Relaxed structures: Sr3Cu2O5

Films of Sr3Cu2O5 with (010) faces were cut to different thicknesses. Each has the bulk's composition, and bare surfaces. Indices refer to the conventional cell of the ordered crystal (Immm). The in-plane lattice was held at the bulk's, and all atoms relaxed.

The (010) surface of Sr3Cu2O5 (Immm), 3.9 Å film, relaxed in r2SCAN:
20
Lattice="20.4068 0 0 0 3.4851 0 0 0 14.9533" pbc="T T F"
O 8.205 0 5.977
O 12.202 0 5.977
Sr 10.203 1.743 6.083
Sr 6.307 1.743 6.424
Sr 14.099 1.743 6.424
O 3.759 1.743 6.864
O 16.648 1.743 6.864
Cu 1.884 1.743 7.048
Cu 18.523 1.743 7.048
O 0 1.743 7.143
O 10.203 0 7.81
Cu 8.32 0 7.905
Cu 12.087 0 7.905
O 6.444 0 8.089
O 13.963 0 8.089
Sr 3.896 0 8.529
Sr 16.511 0 8.529
Sr 0 0 8.87
O 1.999 1.743 8.977
O 18.408 1.743 8.977

The (010) surface of Sr3Cu2O5 (Immm), 3.9 Å film, relaxed in PBEsol:
20
Lattice="20.252 0 0 0 3.4622 0 0 0 14.9533" pbc="T T F"
O 8.137 0 5.99
O 12.115 0 5.99
Sr 10.126 1.731 6.115
Sr 6.263 1.731 6.434
Sr 13.989 1.731 6.434
O 3.743 1.731 6.862
O 16.509 1.731 6.862
Cu 1.877 1.731 7.039
Cu 18.375 1.731 7.039
O 0 1.731 7.127
O 10.126 0 7.826
Cu 8.249 0 7.914
Cu 12.003 0 7.914
O 6.383 0 8.092
O 13.869 0 8.092
Sr 3.863 0 8.519
Sr 16.389 0 8.519
Sr 0 0 8.838
O 1.989 1.731 8.963
O 18.263 1.731 8.963

The (010) surface of Sr3Cu2O5 (Immm), 5.9 Å film, relaxed in r2SCAN:
30
Lattice="20.4068 0 0 0 3.4851 0 0 0 16.9065" pbc="T T F"
O 0 1.743 6.345
O 8.197 0 6.54
O 12.21 0 6.54
Cu 1.859 1.743 6.537
Cu 18.547 1.743 6.537
O 3.742 1.743 6.59
Sr 6.216 1.743 6.623
Sr 10.203 1.743 6.608
Sr 14.191 1.743 6.623
O 16.665 1.743 6.59
Sr 0 0 8.453
Sr 3.603 0 8.453
O 6.141 0 8.453
Cu 8.186 0 8.453
O 10.203 0 8.453
Cu 12.22 0 8.453
O 14.266 0 8.453
Sr 16.804 0 8.453
O 1.794 1.743 8.453
O 18.613 1.743 8.453
O 3.742 1.743 10.317
Sr 6.216 1.743 10.284
Sr 10.203 1.743 10.299
Sr 14.191 1.743 10.284
O 16.665 1.743 10.317
O 8.197 0 10.367
O 12.21 0 10.367
Cu 1.859 1.743 10.369
Cu 18.547 1.743 10.369
O 0 1.743 10.561

The (010) surface of Sr3Cu2O5 (Immm), 5.9 Å film, relaxed in PBEsol:
30
Lattice="20.252 0 0 0 3.4622 0 0 0 16.9065" pbc="T T F"
O 0 1.731 6.317
O 8.128 0 6.545
O 12.124 0 6.545
Cu 1.842 1.731 6.539
Cu 18.409 1.731 6.539
O 3.717 1.731 6.597
Sr 6.168 1.731 6.638
Sr 10.126 1.731 6.628
Sr 14.084 1.731 6.638
O 16.535 1.731 6.597
Sr 0 0 8.453
Sr 3.567 0 8.453
O 6.08 0 8.453
Cu 8.114 0 8.453
O 10.126 0 8.453
Cu 12.138 0 8.453
O 14.172 0 8.453
Sr 16.685 0 8.453
O 1.769 1.731 8.453
O 18.483 1.731 8.453
O 3.717 1.731 10.309
Sr 6.168 1.731 10.268
Sr 10.126 1.731 10.279
Sr 14.084 1.731 10.268
O 16.535 1.731 10.309
O 8.128 0 10.362
O 12.124 0 10.362
Cu 1.842 1.731 10.368
Cu 18.409 1.731 10.368
O 0 1.731 10.59

The (010) surface of Sr3Cu2O5 (Immm), 7.8 Å film, relaxed in r2SCAN:
40
Lattice="20.4068 0 0 0 3.4851 0 0 0 18.8598" pbc="T T F"
O 8.165 0 6.256
O 12.242 0 6.256
Sr 10.203 1.743 6.316
Sr 6.249 1.743 6.492
Sr 14.157 1.743 6.492
O 0 1.743 6.587
Cu 1.858 1.743 6.771
O 3.741 1.743 6.753
O 16.666 1.743 6.753
Cu 18.549 1.743 6.771
O 10.203 0 8.098
Cu 8.246 0 8.188
Cu 12.16 0 8.188
O 6.294 0 8.281
O 14.112 0 8.281
Sr 3.728 0 8.504
Sr 16.679 0 8.504
Sr 0 0 8.574
O 1.874 1.743 8.793
O 18.533 1.743 8.793
O 8.33 0 10.067
O 12.077 0 10.067
Sr 10.203 1.743 10.286
Sr 6.475 1.743 10.356
Sr 13.931 1.743 10.356
O 3.909 1.743 10.579
O 16.498 1.743 10.579
Cu 1.957 1.743 10.672
Cu 18.45 1.743 10.672
O 0 1.743 10.762
O 6.462 0 12.107
Cu 8.346 0 12.089
Cu 12.061 0 12.089
O 13.945 0 12.107
O 10.203 0 12.273
Sr 3.954 0 12.368
Sr 16.453 0 12.368
Sr 0 0 12.543
O 2.038 1.743 12.604
O 18.369 1.743 12.604

The (010) surface of Sr3Cu2O5 (Immm), 7.8 Å film, relaxed in PBEsol:
40
Lattice="20.252 0 0 0 3.4622 0 0 0 18.8598" pbc="T T F"
O 8.093 0 6.257
O 12.159 0 6.257
Sr 10.126 1.731 6.327
Sr 6.194 1.731 6.509
Sr 14.058 1.731 6.509
O 0 1.731 6.568
Cu 1.835 1.731 6.774
O 3.708 1.731 6.761
O 16.544 1.731 6.761
Cu 18.417 1.731 6.774
O 10.126 0 8.081
Cu 8.177 0 8.179
Cu 12.075 0 8.179
O 6.228 0 8.28
O 14.024 0 8.28
Sr 3.691 0 8.513
Sr 16.561 0 8.513
Sr 0 0 8.603
O 1.853 1.731 8.805
O 18.399 1.731 8.805
O 8.273 0 10.055
O 11.979 0 10.055
Sr 6.435 1.731 10.346
Sr 10.126 1.731 10.257
Sr 13.817 1.731 10.346
O 3.898 1.731 10.579
O 16.354 1.731 10.579
Cu 1.949 1.731 10.681
Cu 18.303 1.731 10.681
O 0 1.731 10.779
O 6.418 0 12.098
Cu 8.291 0 12.086
Cu 11.961 0 12.086
O 13.834 0 12.098
O 10.126 0 12.291
Sr 3.932 0 12.351
Sr 16.32 0 12.351
Sr 0 0 12.533
O 2.033 1.731 12.602
O 18.219 1.731 12.602
